Relaxed structures from a DFT study of these cases:
- MoO2Br2 adsorbed on a full inhibitor layer of (dimethylamino)trimethylsilane (bound by SiMe3(NMe2) + H* → SiC3H9* + C2H7N; 2.8 per nm²) on amorphous SiO2 with 4.1 OH per nm²
- the reaction O-H* + MoO2Br2 → O-MoO2Br* + HBr at a full inhibitor layer of (dimethylamino)trimethylsilane (bound by SiMe3(NMe2) + H* → SiC3H9* + C2H7N; 2.8 per nm²) on amorphous SiO2 with 4.1 OH per nm²
- the reaction O-[C3H9Si]* + MoO2Br2 → O-MoOBr2(O[C3H9Si])* at a full inhibitor layer of (dimethylamino)trimethylsilane (bound by SiMe3(NMe2) + H* → SiC3H9* + C2H7N; 2.8 per nm²) on amorphous SiO2 with 4.1 OH per nm²
- MoO2Br2 adsorbed on a full inhibitor layer of (dimethylamino)trimethylsilane (bound by SiMe3(NMe2) + H* → SiC3H9* + C2H7N; 2.8 per nm²), less one molecule per cell, on amorphous SiO2 with 4.1 OH per nm²
- the reaction O-H* + MoO2Br2 → O-MoO2Br* + HBr at a full inhibitor layer of (dimethylamino)trimethylsilane (bound by SiMe3(NMe2) + H* → SiC3H9* + C2H7N; 2.8 per nm²), less one molecule per cell, on amorphous SiO2 with 4.1 OH per nm²
- the reaction O-[C3H9Si]* + MoO2Br2 → O-MoO2Br* + [C3H9Si]Br at a full inhibitor layer of (dimethylamino)trimethylsilane (bound by SiMe3(NMe2) + H* → SiC3H9* + C2H7N; 2.8 per nm²), less one molecule per cell, on amorphous SiO2 with 4.1 OH per nm²

They can include metastable forms and reference structures, such as a clean host or a free molecule. Learned potentials proposed many of the starting structures, and made any amorphous part.

A slab (Br2C12H44MoO62Si33), relaxed in r2SCAN+rVV10 with the first 34 atoms held:
154
Lattice="12.0481 0 0 -0.1842 12.0409 0 0 0 27.5" pbc="T T F"
H 6.495 8.504 6
H 1.397 2.37 6.221
H 5.891 4.253 6.189
H 11.44 11.547 6.235
O 0.269 11.591 6.618
O 0.771 2.226 6.933
O 8.161 3.645 7.092
H 10.633 4.226 7.212
Si 6.606 3.958 7.436
Si 6.571 8.685 7.449
Si 0.771 0.764 7.654
O 7.192 10.182 7.743
H 2.94 4.14 7.884
Si 9.444 3.98 8.027
O 5.941 2.668 8.148
O 7.549 7.546 8.092
O 5.076 8.57 8.086
O 2.237 0.405 8.21
O 6.488 5.182 8.481
O 9.145 0.083 8.704
O 11.695 0.874 8.784
O 9.067 5.368 8.81
O 3.884 10.753 8.875
O 9.703 2.679 8.951
Si 7.654 6.183 8.968
Si 7.948 10.878 9
Si 3.326 0.06 9.347
Si 10.2 1.178 9.301
Si 4.285 9.267 9.312
O 8.806 9.659 9.647
O 2.968 8.441 9.835
O 6.863 11.426 10.101
O 5.329 9.28 10.562
O 2.308 11.819 10.685
Si 3.007 4.298 9.328
O 3.024 5.894 9.455
O 4.472 1.161 9.663
Si 5.356 2.517 9.658
O 4.37 3.74 9.991
O 1.791 3.605 10.149
O 7.294 6.461 10.512
Si 2.855 7.018 10.571
O 6.542 2.642 10.764
O 10.333 1.099 10.91
Si 9.208 9.491 11.215
O 1.413 6.77 11.274
O 10.678 10.048 11.513
O 11.745 3.253 11.583
O 4.142 7.03 11.576
Si 1.313 3.314 11.674
O 9.02 7.971 11.703
Si 7.106 11.479 11.719
O 9.043 3.179 11.77
Si 10.45 2.359 11.939
Si 7.688 7.08 11.937
Si 4.982 8.393 11.912
Si 7.596 2.464 11.977
Si 1.998 0.294 12.127
O 7.895 0.88 12.074
O 8.189 10.368 12.098
O 1.993 1.927 12.209
O 0.306 11.858 12.377
O 6.421 7.956 12.525
O 1.734 4.569 12.642
Si 1.187 6.107 12.746
Si 11.389 10.655 12.834
O 5.898 11.23 12.774
O 4.01 9.243 12.876
O 8.015 5.947 13.024
O 2.744 11.603 13.236
O 10.681 1.855 13.448
O 11.733 6.082 13.355
O 0.221 9.407 13.373
O 7.051 2.868 13.451
O 1.941 7.201 13.697
Si 3.356 10.272 13.94
O 10.338 11.313 13.904
Si 1.138 8.48 14.344
Si 5.906 11.328 14.418
Si 10.189 0.761 14.533
Si 8.355 6.129 14.61
O 6.062 0.848 14.818
O 8.634 1.132 14.834
Si 7.237 1.949 14.791
H 4.168 3.289 14.777
H 5.003 4.848 14.78
O 9.726 6.99 14.751
H 6.653 7.556 14.758
H 1.83 1.086 14.892
Si 11.262 6.518 14.871
O 2.289 9.481 14.862
O 4.501 10.744 14.956
O 7.088 10.511 15.128
O 7.117 6.918 15.31
C 4.492 4.118 15.413
O 8.679 4.756 15.355
O 0.098 7.807 15.38
H 1.296 2.595 15.626
H 8 4.153 15.708
C 1.615 1.571 15.845
H 3.593 4.597 15.813
O 10.93 0.902 15.946
O 11.509 5.32 15.902
H 0.017 10.33 16.036
O 6.997 2.894 16.085
H 9.287 8.666 16.296
H 2.554 1.616 16.399
H 9.852 10.329 16.365
Si 7.448 10.259 16.749
Si 0.295 0.656 16.78
Si 5.598 3.535 16.787
C 9.171 9.611 16.824
H 1.498 10.658 16.925
C 0.428 10.867 16.89
H 4.561 1.325 17.242
H 6.345 8.063 17.177
H 5.178 9.393 17.165
H 6.711 5.683 17.339
H 8.31 0.537 17.38
H 10.245 2.999 17.371
C 6.183 9.097 17.479
H 6.57 0.306 17.591
H 1.535 3.892 17.604
Si 11.447 5.18 17.559
O 2.642 8.175 17.667
C 7.359 11.866 17.691
C 4.778 2.224 17.823
H 1.79 5.625 17.814
H -0.039 10.446 17.784
H 9.191 4.321 17.859
C 6.163 4.917 17.888
H 9.486 9.471 17.861
C 10.182 3.889 18
H 9.88 7.024 18.048
H 11.54 7.632 17.995
C 1.145 4.787 18.093
H 3.833 2.61 18.219
H 5.293 5.399 18.342
C 10.915 6.795 18.315
C 0.129 1.256 18.533
H 0.171 2.336 18.649
H 6.233 9.149 18.571
H 5.404 1.944 18.672
H 6.795 4.542 18.697
H 7.509 11.654 18.754
H 11.241 0.901 18.973
H 10.27 3.58 19.045
H 0.949 0.821 19.113
H 1.222 4.645 19.174
Mo 2.754 8.771 19.231
Br 3.514 11.048 19.25
H 10.968 6.739 19.406
O 1.209 8.728 19.88
Br 4.156 7.334 20.539

A slab (Br2C12H44MoO62Si33), relaxed in r2SCAN+rVV10 with the first 34 atoms held:
154
Lattice="12.0481 0 0 -0.1842 12.0409 0 0 0 27.5" pbc="T T F"
H 6.495 8.504 6
H 1.397 2.37 6.221
H 5.891 4.253 6.189
H 11.44 11.547 6.235
O 0.269 11.591 6.618
O 0.771 2.226 6.933
O 8.161 3.645 7.092
H 10.633 4.226 7.212
Si 6.606 3.958 7.436
Si 6.571 8.685 7.449
Si 0.771 0.764 7.654
O 7.192 10.182 7.743
H 2.94 4.14 7.884
Si 9.444 3.98 8.027
O 5.941 2.668 8.148
O 7.549 7.546 8.092
O 5.076 8.57 8.086
O 2.237 0.405 8.21
O 6.488 5.182 8.481
O 9.145 0.083 8.704
O 11.695 0.874 8.784
O 9.067 5.368 8.81
O 3.884 10.753 8.875
O 9.703 2.679 8.951
Si 7.654 6.183 8.968
Si 7.948 10.878 9
Si 3.326 0.06 9.347
Si 10.2 1.178 9.301
Si 4.285 9.267 9.312
O 8.806 9.659 9.647
O 2.968 8.441 9.835
O 6.863 11.426 10.101
O 5.329 9.28 10.562
O 2.308 11.819 10.685
Si 3.009 4.297 9.329
O 3.023 5.894 9.453
O 4.472 1.162 9.663
Si 5.357 2.517 9.658
O 4.373 3.742 9.991
O 1.796 3.603 10.153
O 7.296 6.456 10.514
Si 2.855 7.017 10.57
O 6.545 2.643 10.76
O 10.334 1.097 10.909
Si 9.209 9.491 11.215
O 1.412 6.77 11.272
O 10.68 10.046 11.514
O 11.748 3.251 11.58
O 4.144 7.028 11.573
Si 1.315 3.313 11.677
O 9.02 7.97 11.702
Si 7.108 11.481 11.718
O 9.047 3.179 11.766
Si 10.453 2.357 11.938
Si 7.688 7.078 11.939
Si 4.981 8.393 11.911
Si 7.599 2.467 11.974
Si 1.999 0.293 12.128
O 7.894 0.882 12.076
O 8.192 10.37 12.097
O 1.995 1.925 12.215
O 0.307 11.857 12.38
O 6.422 7.96 12.522
O 1.731 4.571 12.645
Si 1.184 6.11 12.746
Si 11.385 10.658 12.836
O 5.9 11.228 12.77
O 4.009 9.234 12.883
O 8.008 5.956 13.039
O 2.748 11.591 13.229
O 10.686 1.854 13.446
O 7.056 2.88 13.445
O 11.73 6.089 13.355
O 0.213 9.41 13.384
O 1.94 7.207 13.694
Si 3.36 10.268 13.945
O 10.332 11.313 13.905
Si 1.136 8.483 14.346
Si 5.911 11.337 14.413
Si 10.19 0.765 14.535
Si 8.333 6.176 14.626
O 9.724 7.009 14.748
H 6.658 7.629 14.691
O 6.064 0.857 14.806
O 8.637 1.149 14.832
Si 7.239 1.961 14.786
H 4.13 3.097 14.787
H 4.865 4.706 14.752
Si 11.253 6.521 14.872
O 2.288 9.482 14.875
H 1.905 0.756 14.997
O 4.511 10.743 14.951
O 7.104 10.536 15.128
O 7.099 7.011 15.284
C 4.405 3.957 15.403
O 8.624 4.826 15.423
O 0.109 7.797 15.388
H 1.446 2.329 15.637
H 7.944 4.2 15.729
H 3.48 4.385 15.8
O 10.937 0.904 15.943
C 1.678 1.297 15.916
O 11.492 5.319 15.898
H 11.78 10.232 16.035
O 6.985 2.906 16.078
H 9.694 9.559 16.138
H 2.586 1.295 16.521
Si 0.252 0.516 16.814
Si 5.555 3.478 16.783
H 8.766 8.212 16.778
Si 7.413 10.263 16.756
H 5.736 8.432 16.939
C 8.966 9.274 16.899
C 0.186 10.703 16.906
H 1.222 10.373 16.959
H 6.453 5.753 17.23
H 4.688 1.212 17.311
H 8.709 0.369 17.371
H 10.253 2.982 17.387
H 5.06 9.985 17.444
H 6.956 0.505 17.535
H 1.523 3.693 17.455
Si 11.522 5.119 17.547
C 5.953 9.355 17.48
H 1.906 5.403 17.643
C 7.62 11.875 17.668
C 6.04 4.937 17.825
H 11.704 10.323 17.783
C 4.849 2.14 17.862
H 9.242 4.339 17.875
H 9.422 9.432 17.879
C 10.221 3.876 18.012
C 1.222 4.611 17.963
H 11.761 7.552 18.038
H 3.883 2.46 18.264
H 5.157 5.32 18.345
H 10.096 7.012 18.257
C 11.141 6.73 18.402
O 3.058 11.384 18.382
H 6.161 9.089 18.52
C 0.081 1.143 18.555
H 6.772 4.651 18.585
H 5.505 1.925 18.709
H 0.181 2.221 18.654
H 7.697 11.656 18.738
Br 2.742 8.078 18.937
H 11.165 0.849 18.978
H 1.359 4.464 19.038
H 10.31 3.571 19.057
H 0.86 0.673 19.163
H 11.307 6.629 19.478
Mo 3.034 10.331 19.69
O 1.696 10.75 20.609
Br 4.995 10.673 21.026

A slab (C12H44O60Si33), relaxed in r2SCAN+rVV10 with the first 34 atoms held:
149
Lattice="12.0481 0 0 -0.1842 12.0409 0 0 0 27.5" pbc="T T F"
H 6.495 8.504 6
H 1.397 2.37 6.221
H 5.891 4.253 6.189
H 11.44 11.547 6.235
O 0.269 11.591 6.618
O 0.771 2.226 6.933
O 8.161 3.645 7.092
H 10.633 4.226 7.212
Si 6.606 3.958 7.436
Si 6.571 8.685 7.449
Si 0.771 0.764 7.654
O 7.192 10.182 7.743
H 2.94 4.14 7.884
Si 9.444 3.98 8.027
O 5.941 2.668 8.148
O 7.549 7.546 8.092
O 5.076 8.57 8.086
O 2.237 0.405 8.21
O 6.488 5.182 8.481
O 9.145 0.083 8.704
O 11.695 0.874 8.784
O 9.067 5.368 8.81
O 3.884 10.753 8.875
O 9.703 2.679 8.951
Si 7.654 6.183 8.968
Si 7.948 10.878 9
Si 3.326 0.06 9.347
Si 10.2 1.178 9.301
Si 4.285 9.267 9.312
O 8.806 9.659 9.647
O 2.968 8.441 9.835
O 6.863 11.426 10.101
O 5.329 9.28 10.562
O 2.308 11.819 10.685
Si 3.009 4.298 9.328
O 3.026 5.894 9.453
O 4.472 1.161 9.663
Si 5.357 2.517 9.658
O 4.372 3.74 9.992
O 1.793 3.604 10.15
O 7.297 6.457 10.514
Si 2.856 7.017 10.57
O 6.547 2.643 10.759
O 10.334 1.098 10.91
Si 9.208 9.49 11.215
O 1.412 6.767 11.269
O 10.68 10.045 11.511
O 11.748 3.25 11.583
O 4.143 7.029 11.575
Si 1.316 3.312 11.675
O 9.019 7.971 11.704
Si 7.107 11.481 11.718
O 9.048 3.178 11.768
Si 10.454 2.356 11.94
Si 7.685 7.08 11.941
Si 4.98 8.394 11.912
Si 7.599 2.467 11.973
Si 1.998 0.294 12.127
O 7.893 0.883 12.075
O 8.193 10.371 12.097
O 1.997 1.926 12.212
O 0.304 11.861 12.375
O 6.42 7.962 12.523
O 1.735 4.569 12.643
Si 1.186 6.108 12.743
Si 11.386 10.658 12.831
O 5.899 11.227 12.771
O 4.006 9.241 12.876
O 8.003 5.956 13.039
O 2.741 11.597 13.237
O 7.052 2.881 13.443
O 11.733 6.083 13.355
O 0.221 9.413 13.374
O 10.686 1.853 13.45
O 1.941 7.204 13.691
Si 3.358 10.27 13.943
O 10.332 11.313 13.899
Si 1.139 8.483 14.337
Si 5.908 11.338 14.414
Si 10.184 0.761 14.533
Si 8.339 6.158 14.625
H 4.143 3.156 14.749
O 9.726 6.996 14.748
H 6.676 7.627 14.749
O 6.056 0.861 14.799
O 8.632 1.148 14.829
Si 7.233 1.961 14.783
H 4.884 4.761 14.771
H 1.89 0.961 14.949
Si 11.259 6.522 14.87
O 2.29 9.478 14.869
O 4.508 10.744 14.953
O 7.101 10.544 15.133
O 7.116 6.982 15.313
C 4.412 3.996 15.394
O 8.639 4.796 15.398
O 0.105 7.806 15.379
H 1.278 2.502 15.545
H 7.954 4.186 15.726
H 3.483 4.417 15.789
O 10.924 0.885 15.948
C 1.618 1.508 15.853
O 11.505 5.326 15.904
H 0.079 10.307 16.039
O 6.975 2.903 16.076
H 9.829 10.013 16.224
H 2.53 1.626 16.439
H 9.063 8.451 16.461
Si 0.28 0.625 16.795
Si 5.543 3.476 16.775
C 9.102 9.472 16.832
Si 7.458 10.305 16.758
C 0.378 10.836 16.941
H 5.931 8.358 17.001
H 1.427 10.605 17.135
H 4.612 1.218 17.26
H 6.483 5.718 17.279
H 8.635 0.47 17.372
H 10.223 3.016 17.375
H 6.876 0.515 17.524
H 1.542 3.818 17.517
C 6.092 9.299 17.529
H 5.15 9.851 17.54
Si 11.485 5.159 17.558
C 7.574 11.931 17.664
C 4.797 2.133 17.826
H 1.844 5.536 17.79
H 11.83 10.427 17.76
H 9.207 4.363 17.872
C 6.038 4.903 17.853
H 9.471 9.454 17.86
C 10.188 3.904 18.007
C 1.18 4.703 18.043
H 10.013 7.061 18.136
H 11.695 7.593 18.056
H 3.843 2.481 18.233
H 5.157 5.302 18.364
C 11.041 6.776 18.368
C 0.106 1.248 18.539
H 0.143 2.328 18.644
H 6.749 4.585 18.619
H 6.352 9.056 18.564
H 5.444 1.889 18.672
H 7.653 11.719 18.734
H 11.219 0.894 18.98
H 10.275 3.59 19.05
H 0.927 0.824 19.127
H 1.271 4.521 19.117
H 11.114 6.676 19.455

A slab (C12H44O60Si33), relaxed in r2SCAN+rVV10 with the first 34 atoms held:
149
Lattice="12.0481 0 0 -0.1842 12.0409 0 0 0 27.5" pbc="T T F"
H 6.495 8.504 6
H 1.397 2.37 6.221
H 5.891 4.253 6.189
H 11.44 11.547 6.235
O 0.269 11.591 6.618
O 0.771 2.226 6.933
O 8.161 3.645 7.092
H 10.633 4.226 7.212
Si 6.606 3.958 7.436
Si 6.571 8.685 7.449
Si 0.771 0.764 7.654
O 7.192 10.182 7.743
H 2.94 4.14 7.884
Si 9.444 3.98 8.027
O 5.941 2.668 8.148
O 7.549 7.546 8.092
O 5.076 8.57 8.086
O 2.237 0.405 8.21
O 6.488 5.182 8.481
O 9.145 0.083 8.704
O 11.695 0.874 8.784
O 9.067 5.368 8.81
O 3.884 10.753 8.875
O 9.703 2.679 8.951
Si 7.654 6.183 8.968
Si 7.948 10.878 9
Si 3.326 0.06 9.347
Si 10.2 1.178 9.301
Si 4.285 9.267 9.312
O 8.806 9.659 9.647
O 2.968 8.441 9.835
O 6.863 11.426 10.101
O 5.329 9.28 10.562
O 2.308 11.819 10.685
Si 3.014 4.297 9.327
O 3.039 5.893 9.452
O 4.47 1.16 9.661
Si 5.357 2.513 9.655
O 4.374 3.738 9.993
O 1.796 3.606 10.147
O 7.305 6.47 10.512
Si 2.868 7.019 10.566
O 6.543 2.625 10.755
O 10.344 1.099 10.907
Si 9.197 9.481 11.219
O 1.419 6.772 11.258
O 10.667 10.042 11.517
O 11.742 3.277 11.57
O 4.14 7.036 11.584
O 9.041 3.174 11.731
Si 1.31 3.318 11.668
O 9.021 7.965 11.729
Si 7.107 11.483 11.719
Si 10.451 2.371 11.922
Si 4.99 8.395 11.923
Si 7.599 2.461 11.966
Si 7.683 7.072 11.955
Si 1.985 0.293 12.121
O 7.907 0.879 12.083
O 8.181 10.364 12.098
O 1.974 1.926 12.212
O 0.295 11.851 12.37
O 6.424 7.948 12.522
O 1.742 4.573 12.638
Si 1.202 6.113 12.726
Si 11.369 10.661 12.833
O 5.896 11.246 12.771
O 4.013 9.243 12.894
O 8.009 5.898 12.993
O 2.725 11.593 13.226
O 11.741 6.083 13.326
O 10.712 1.851 13.42
O 7.044 2.889 13.427
O 0.189 9.412 13.398
O 1.932 7.214 13.691
Si 3.354 10.28 13.946
O 10.324 11.319 13.911
Si 1.127 8.489 14.341
Si 5.91 11.362 14.413
Si 10.211 0.783 14.521
O 9.295 4.144 14.499
Si 8.596 5.617 14.47
O 6.125 0.879 14.811
Si 7.279 2.017 14.793
H 4.017 2.691 14.801
H 4.627 4.35 14.765
O 9.719 6.75 14.828
O 8.675 1.192 14.861
Si 11.305 6.468 14.859
O 2.27 9.494 14.879
O 4.488 10.807 14.943
H 10.107 4.056 15.014
O 7.067 10.526 15.147
H 1.854 0.332 15.209
C 4.223 3.569 15.417
O 0.09 7.778 15.375
O 7.419 5.695 15.576
H 3.271 3.933 15.812
O 11.635 5.231 15.847
O 11.025 0.956 15.895
H 7.226 4.805 15.912
O 6.945 2.953 16.08
H 11.415 10.068 16.072
C 1.776 0.684 16.238
H 1.982 1.756 16.223
H 9.346 8.895 16.3
H 7.996 7.814 16.653
H 2.568 0.194 16.808
Si 5.424 3.189 16.787
Si 7.275 10.172 16.768
Si 0.098 0.292 16.923
C 8.461 8.764 16.923
H 5.204 8.836 17.008
C 11.692 10.498 17.033
H 4.868 0.801 17.162
H 10.22 2.988 17.332
H 8.939 11.951 17.286
H 5.688 5.591 17.423
H 0.551 9.992 17.374
H 7.489 0.51 17.519
H 1.475 3.456 17.48
Si 11.613 5.052 17.511
C 5.652 9.676 17.543
H 9.245 4.433 17.615
H 4.921 10.484 17.565
C 7.947 11.677 17.644
H 2.001 5.122 17.737
H 10.892 10.254 17.735
C 4.938 1.695 17.782
C 10.178 3.929 17.885
C 5.606 4.637 17.944
C 1.234 4.386 17.994
H 10.43 7.176 17.963
H 8.786 8.695 17.966
H 0.123 7.393 18.12
H 3.957 1.868 18.235
C 11.348 6.705 18.32
C 11.906 0.999 18.628
H 5.646 1.505 18.592
H 6.483 4.525 18.588
H 4.727 4.682 18.593
H 5.836 9.357 18.574
H 0.087 2.061 18.702
H 8.019 11.47 18.717
H 10.125 3.686 18.949
H 10.879 0.849 18.97
H 1.297 4.205 19.07
H 0.517 0.466 19.32
H 11.26 6.582 19.403

A slab (Br2C12H44MoO62Si33), relaxed in r2SCAN+rVV10 with the first 34 atoms held:
154
Lattice="12.0481 0 0 -0.1842 12.0409 0 0 0 27.5" pbc="T T F"
H 6.495 8.504 6
H 1.397 2.37 6.221
H 5.891 4.253 6.189
H 11.44 11.547 6.235
O 0.269 11.591 6.618
O 0.771 2.226 6.933
O 8.161 3.645 7.092
H 10.633 4.226 7.212
Si 6.606 3.958 7.436
Si 6.571 8.685 7.449
Si 0.771 0.764 7.654
O 7.192 10.182 7.743
H 2.94 4.14 7.884
Si 9.444 3.98 8.027
O 5.941 2.668 8.148
O 7.549 7.546 8.092
O 5.076 8.57 8.086
O 2.237 0.405 8.21
O 6.488 5.182 8.481
O 9.145 0.083 8.704
O 11.695 0.874 8.784
O 9.067 5.368 8.81
O 3.884 10.753 8.875
O 9.703 2.679 8.951
Si 7.654 6.183 8.968
Si 7.948 10.878 9
Si 3.326 0.06 9.347
Si 10.2 1.178 9.301
Si 4.285 9.267 9.312
O 8.806 9.659 9.647
O 2.968 8.441 9.835
O 6.863 11.426 10.101
O 5.329 9.28 10.562
O 2.308 11.819 10.685
Si 3.004 4.298 9.327
O 2.995 5.893 9.457
O 4.468 1.167 9.664
Si 5.355 2.522 9.66
O 4.373 3.751 9.984
O 1.797 3.591 10.148
O 7.308 6.455 10.513
Si 2.851 7.022 10.571
O 6.53 2.654 10.777
O 10.326 1.093 10.907
Si 9.208 9.478 11.214
O 1.41 6.787 11.289
O 11.73 3.272 11.542
O 10.691 10.007 11.506
O 4.143 7.036 11.558
Si 1.298 3.31 11.665
O 9.021 7.962 11.73
Si 7.111 11.48 11.722
O 9.035 3.176 11.757
Si 10.446 2.367 11.917
Si 7.682 7.073 11.943
Si 4.98 8.394 11.917
Si 7.584 2.473 11.992
Si 1.985 0.29 12.123
O 7.877 0.889 12.078
O 8.212 10.381 12.094
O 1.963 1.922 12.218
O 0.294 11.84 12.34
O 6.425 7.949 12.5
O 1.707 4.567 12.641
Si 1.176 6.107 12.747
Si 11.395 10.638 12.815
O 5.924 11.205 12.795
O 3.998 9.241 12.883
O 7.985 5.899 13.003
O 2.708 11.58 13.237
O 11.706 6.082 13.348
O 10.737 1.853 13.411
O 0.223 9.4 13.387
O 7.066 2.896 13.472
O 1.91 7.186 13.732
O 10.36 11.295 13.896
Si 3.356 10.271 13.952
O 4.62 6.035 14.168
Si 1.124 8.478 14.364
Si 5.918 11.372 14.434
Si 10.254 0.761 14.499
Si 8.514 5.657 14.504
O 9.142 4.176 14.669
O 6.12 0.898 14.788
O 8.704 1.111 14.791
Si 7.333 1.977 14.811
Si 11.269 6.467 14.882
O 9.668 6.744 14.88
O 2.287 9.469 14.895
O 4.484 10.825 14.944
H 9.962 4.111 15.177
O 5.675 8.274 15.179
O 7.094 10.612 15.223
H 4.603 4.067 15.321
H 2.059 0.275 15.366
O 0.05 7.786 15.379
O 7.218 5.874 15.499
Mo 5.5 6.632 15.464
H 4.124 2.43 15.64
O 11.073 0.956 15.865
O 11.582 5.233 15.877
H 1.835 1.878 16.037
H 11.414 10.137 16.004
C 4.406 3.365 16.133
O 7.17 2.779 16.195
C 1.813 0.814 16.282
H 9.4 8.926 16.36
H 3.543 3.721 16.694
H 8.033 7.884 16.733
Si 7.389 10.296 16.827
Si 0.143 0.313 16.916
H 2.606 0.611 17.007
C 8.511 8.83 16.984
C 11.798 10.507 16.955
H 4.927 10.068 17.137
Si 5.868 2.96 17.213
H 0.698 10.007 17.157
H 9.269 11.842 17.24
H 5.188 0.586 17.434
H 10.122 3.019 17.398
H 7.941 0.653 17.469
H 1.321 3.353 17.534
Si 11.557 5.053 17.545
Br 4.134 6.623 17.462
H 9.158 4.477 17.626
C 8.256 11.738 17.621
H 11.092 10.196 17.728
H 1.934 4.989 17.787
C 5.802 9.959 17.781
C 10.086 3.979 17.92
C 1.128 4.298 18.04
H 10.503 7.257 17.975
H 8.836 8.772 18.027
C 5.402 1.402 18.125
H 6.791 5.127 18.097
H 0.206 7.35 18.16
H 5.815 8.939 18.172
C 11.38 6.722 18.345
C 6.406 4.191 18.503
C 11.886 0.964 18.633
H 5.72 10.648 18.623
H 4.483 1.604 18.686
H 11.998 2.042 18.726
H 8.32 11.556 18.699
H 6.156 1.072 18.841
H 3.723 9.775 18.775
H 10.888 0.694 18.984
H 10.02 3.769 18.991
H 7.21 3.731 19.084
H 1.17 4.12 19.118
H 5.591 4.427 19.191
H 0.565 0.495 19.303
H 11.269 6.607 19.427
Br 2.517 9.809 19.542

A slab (BrC12H43MoO62Si33), relaxed in r2SCAN+rVV10 with the first 34 atoms held:
152
Lattice="12.0481 0 0 -0.1842 12.0409 0 0 0 27.5" pbc="T T F"
H 6.495 8.504 6
H 1.397 2.37 6.221
H 5.891 4.253 6.189
H 11.44 11.547 6.235
O 0.269 11.591 6.618
O 0.771 2.226 6.933
O 8.161 3.645 7.092
H 10.633 4.226 7.212
Si 6.606 3.958 7.436
Si 6.571 8.685 7.449
Si 0.771 0.764 7.654
O 7.192 10.182 7.743
H 2.94 4.14 7.884
Si 9.444 3.98 8.027
O 5.941 2.668 8.148
O 7.549 7.546 8.092
O 5.076 8.57 8.086
O 2.237 0.405 8.21
O 6.488 5.182 8.481
O 9.145 0.083 8.704
O 11.695 0.874 8.784
O 9.067 5.368 8.81
O 3.884 10.753 8.875
O 9.703 2.679 8.951
Si 7.654 6.183 8.968
Si 7.948 10.878 9
Si 3.326 0.06 9.347
Si 10.2 1.178 9.301
Si 4.285 9.267 9.312
O 8.806 9.659 9.647
O 2.968 8.441 9.835
O 6.863 11.426 10.101
O 5.329 9.28 10.562
O 2.308 11.819 10.685
Si 3.004 4.297 9.327
O 2.995 5.893 9.459
O 4.468 1.166 9.664
Si 5.356 2.522 9.661
O 4.372 3.75 9.985
O 1.796 3.591 10.148
O 7.308 6.454 10.513
Si 2.852 7.022 10.572
O 6.529 2.653 10.779
O 10.327 1.092 10.907
Si 9.208 9.477 11.213
O 1.412 6.788 11.291
O 11.728 3.272 11.545
O 10.691 10.003 11.502
O 4.143 7.037 11.56
Si 1.297 3.309 11.665
O 9.021 7.96 11.729
Si 7.11 11.478 11.723
O 9.036 3.174 11.761
Si 10.447 2.364 11.918
Si 7.681 7.074 11.942
Si 4.98 8.396 11.917
Si 7.584 2.471 11.994
Si 1.984 0.289 12.123
O 7.878 0.887 12.078
O 8.213 10.38 12.093
O 1.96 1.921 12.218
O 0.293 11.838 12.336
O 6.426 7.951 12.499
O 1.707 4.565 12.642
Si 1.179 6.105 12.748
Si 11.398 10.631 12.81
O 5.926 11.205 12.799
O 3.996 9.245 12.879
O 7.984 5.901 13.003
O 2.703 11.584 13.241
O 11.709 6.084 13.348
O 10.741 1.844 13.41
O 0.231 9.394 13.375
O 7.068 2.891 13.475
O 1.915 7.18 13.735
O 10.365 11.282 13.897
Si 3.356 10.274 13.951
O 4.637 6.007 14.158
Si 1.129 8.476 14.359
Si 5.92 11.367 14.44
Si 10.256 0.749 14.494
Si 8.516 5.658 14.503
O 9.148 4.177 14.662
O 6.125 0.893 14.797
O 8.709 1.105 14.79
Si 7.338 1.971 14.813
Si 11.272 6.473 14.88
O 9.672 6.745 14.879
O 2.286 9.472 14.893
O 4.482 10.827 14.944
H 9.969 4.111 15.167
O 5.662 8.263 15.163
O 7.092 10.604 15.226
H 4.595 4.05 15.347
O 0.051 7.794 15.377
H 2.142 0.294 15.462
O 7.225 5.875 15.502
Mo 5.501 6.622 15.456
H 4.143 2.405 15.668
O 11.078 0.939 15.86
H 1.783 1.94 15.949
O 11.591 5.24 15.876
H 11.572 10.124 16.066
O 7.184 2.777 16.197
C 4.416 3.344 16.159
C 1.817 0.908 16.304
H 9.424 8.959 16.352
H 3.553 3.687 16.728
H 8.078 7.887 16.718
Si 7.386 10.288 16.835
Si 0.157 0.358 16.928
C 8.537 8.841 16.975
C -0.149 10.544 17.017
H 2.59 0.837 17.074
Si 5.892 2.959 17.226
H 4.912 10.066 17.207
H 9.279 11.825 17.219
H 0.817 10.098 17.264
H 10.096 3.027 17.376
Br 4.116 6.603 17.44
H 5.229 0.58 17.496
H 7.962 0.65 17.468
H 1.324 3.373 17.542
Si 11.542 5.057 17.542
H 9.142 4.492 17.583
C 8.27 11.731 17.615
C 5.818 9.933 17.798
H 11.177 10.222 17.771
C 10.061 3.989 17.895
H 1.914 5.004 17.858
H 10.462 7.243 17.986
H 8.863 8.782 18.019
C 1.105 4.302 18.066
H 6.812 5.142 18.076
H 0.165 7.364 18.141
C 5.453 1.411 18.166
H 5.824 8.9 18.152
C 11.353 6.723 18.343
C 6.424 4.214 18.497
C 11.848 1.019 18.633
H 4.546 1.618 18.744
H 11.915 2.101 18.716
H 5.748 10.578 18.676
H 8.347 11.55 18.692
H 6.224 1.096 18.87
H 10.852 0.715 18.962
H 9.973 3.782 18.965
H 7.224 3.767 19.094
H 1.111 4.095 19.14
H 5.604 4.463 19.172
H 0.526 0.586 19.328
H 11.26 6.609 19.427
